Relaxed structures from a DFT study of these cases:
- Ta in place of one Rh atom in the top plane of the Rh(111) surface
- Ta in place of one Rh atom 2.2 Å below the Rh(111) surface
- Ta in place of one Rh atom 4.3 Å below the Rh(111) surface

They can include metastable forms, forms that only their symmetry keeps from distorting, and reference structures, such as a clean host or a free molecule. Many lattices were held, and may come from another functional. Learned potentials proposed many of the starting structures, and made any amorphous part.

A slab (53 Rh and 1 Ta atoms), relaxed in rev-vdW-DF2 with the first 18 atoms held:
54
Lattice="8.0755 0 0 -4.0377 6.9936 0 0 0 24.5" pbc="T T F"
Rh 1.346 0.777 5.5
Rh 4.038 0.777 5.5
Rh 6.73 0.777 5.5
Rh 0 3.108 5.5
Rh 2.692 3.108 5.5
Rh 5.384 3.108 5.5
Rh -1.346 5.439 5.5
Rh 1.346 5.439 5.5
Rh 4.038 5.439 5.5
Rh 0 0 7.698
Rh 2.692 0 7.698
Rh 5.384 0 7.698
Rh -1.346 2.331 7.698
Rh 1.346 2.331 7.698
Rh 4.038 2.331 7.698
Rh -2.692 4.662 7.698
Rh 0 4.662 7.698
Rh 2.692 4.662 7.698
Rh 0.005 1.555 9.876
Rh 2.687 1.555 9.876
Rh 5.384 1.554 9.863
Rh -1.343 3.889 9.876
Rh 1.346 3.885 9.874
Rh 4.035 3.889 9.876
Rh -2.692 6.217 9.884
Rh -0.002 6.212 9.876
Rh 2.694 6.212 9.876
Rh 1.346 0.78 12.093
Rh 4.048 0.783 12.058
Rh 6.72 0.783 12.058
Rh -0.004 3.106 12.095
Rh 2.696 3.106 12.095
Rh 5.384 3.097 12.058
Rh -1.343 5.438 12.093
Rh 1.346 5.444 12.095
Rh 4.035 5.438 12.093
Rh 5.384 0.013 14.26
Rh 1.346 2.33 14.291
Rh 4.049 2.325 14.26
Rh 6.719 2.325 14.26
Rh -2.692 4.673 14.294
Rh -0.001 4.663 14.291
Rh 2.693 4.663 14.291
Rh -4.029 6.988 14.294
Rh -1.355 6.988 14.294
Rh 5.384 1.554 16.419
Rh 1.346 3.885 16.444
Ta -2.692 6.217 16.432
Rh 0.014 1.548 16.452
Rh 2.678 1.548 16.452
Rh -1.345 3.901 16.452
Rh 4.036 3.901 16.452
Rh -0.013 6.208 16.452
Rh 2.705 6.208 16.452

A slab (53 Rh and 1 Ta atoms), relaxed in rev-vdW-DF2 with the first 18 atoms held:
54
Lattice="8.0755 0 0 -4.0377 6.9936 0 0 0 24.5" pbc="T T F"
Rh 1.346 0.777 5.5
Rh 4.038 0.777 5.5
Rh 6.73 0.777 5.5
Rh 0 3.108 5.5
Rh 2.692 3.108 5.5
Rh 5.384 3.108 5.5
Rh -1.346 5.439 5.5
Rh 1.346 5.439 5.5
Rh 4.038 5.439 5.5
Rh 0 0 7.698
Rh 2.692 0 7.698
Rh 5.384 0 7.698
Rh -1.346 2.331 7.698
Rh 1.346 2.331 7.698
Rh 4.038 2.331 7.698
Rh -2.692 4.662 7.698
Rh 0 4.662 7.698
Rh 2.692 4.662 7.698
Rh 0 1.556 9.881
Rh 2.693 1.555 9.877
Rh 5.383 1.555 9.877
Rh -1.337 3.891 9.864
Rh 1.337 3.891 9.864
Rh 4.038 3.884 9.877
Rh -2.69 6.216 9.881
Rh 0 6.207 9.864
Rh 2.69 6.216 9.881
Rh 1.349 0.779 12.094
Rh 4.038 0.779 12.08
Rh 6.726 0.779 12.094
Rh 0 3.11 12.099
Rh 2.693 3.108 12.08
Rh 5.382 3.107 12.08
Rh -1.344 5.438 12.099
Rh 1.344 5.438 12.099
Rh 4.038 5.436 12.094
Rh 0 0 14.27
Rh 2.704 0.02 14.278
Rh 5.371 0.02 14.278
Rh 1.369 2.332 14.278
Rh 6.706 2.332 14.278
Rh 2.702 4.641 14.278
Rh 5.373 4.641 14.278
Rh 0 4.662 14.285
Ta 4.038 2.331 14.354
Rh 0 1.546 16.416
Rh -1.352 3.882 16.435
Rh 1.352 3.882 16.434
Rh -2.699 6.22 16.416
Rh 0 6.223 16.435
Rh 2.699 6.221 16.416
Rh 2.694 1.555 16.481
Rh 5.381 1.555 16.481
Rh 4.038 3.882 16.481

A slab (53 Rh and 1 Ta atoms), relaxed in rev-vdW-DF2 with the first 18 atoms held:
54
Lattice="8.0755 0 0 -4.0377 6.9936 0 0 0 24.5" pbc="T T F"
Rh 1.346 0.777 5.5
Rh 4.038 0.777 5.5
Rh 6.73 0.777 5.5
Rh 0 3.108 5.5
Rh 2.692 3.108 5.5
Rh 5.384 3.108 5.5
Rh -1.346 5.439 5.5
Rh 1.346 5.439 5.5
Rh 4.038 5.439 5.5
Rh 0 0 7.698
Rh 2.692 0 7.698
Rh 5.384 0 7.698
Rh -1.346 2.331 7.698
Rh 1.346 2.331 7.698
Rh 4.038 2.331 7.698
Rh -2.692 4.662 7.698
Rh 0 4.662 7.698
Rh 2.692 4.662 7.698
Rh -0.005 1.551 9.888
Rh 2.692 1.557 9.889
Rh 5.388 1.551 9.888
Rh -1.346 3.887 9.881
Rh 1.349 3.884 9.889
Rh 4.035 3.884 9.889
Rh -2.691 6.216 9.881
Rh -0.001 6.216 9.881
Rh 2.692 6.222 9.888
Rh 1.356 0.762 12.107
Rh 4.028 0.762 12.107
Rh 6.729 0.777 12.104
Rh -0.008 3.124 12.107
Rh 2.692 3.108 12.106
Rh 5.392 3.124 12.107
Ta -1.346 5.439 12.105
Rh 1.328 5.438 12.107
Rh 4.056 5.438 12.107
Rh 0 0 14.286
Rh 5.383 0 14.286
Rh -1.346 2.331 14.286
Rh 1.352 2.335 14.296
Rh 4.031 2.335 14.296
Rh -2.688 4.665 14.315
Rh -0.004 4.665 14.315
Rh 2.692 4.655 14.296
Rh -1.346 6.989 14.315
Rh 0.005 1.557 16.442
Rh 5.379 1.557 16.442
Rh 2.692 6.21 16.442
Rh 2.692 1.578 16.494
Rh -1.346 3.881 16.463
Rh 1.367 3.873 16.494
Rh 4.017 3.873 16.494
Rh -2.696 6.219 16.463
Rh 0.003 6.219 16.464
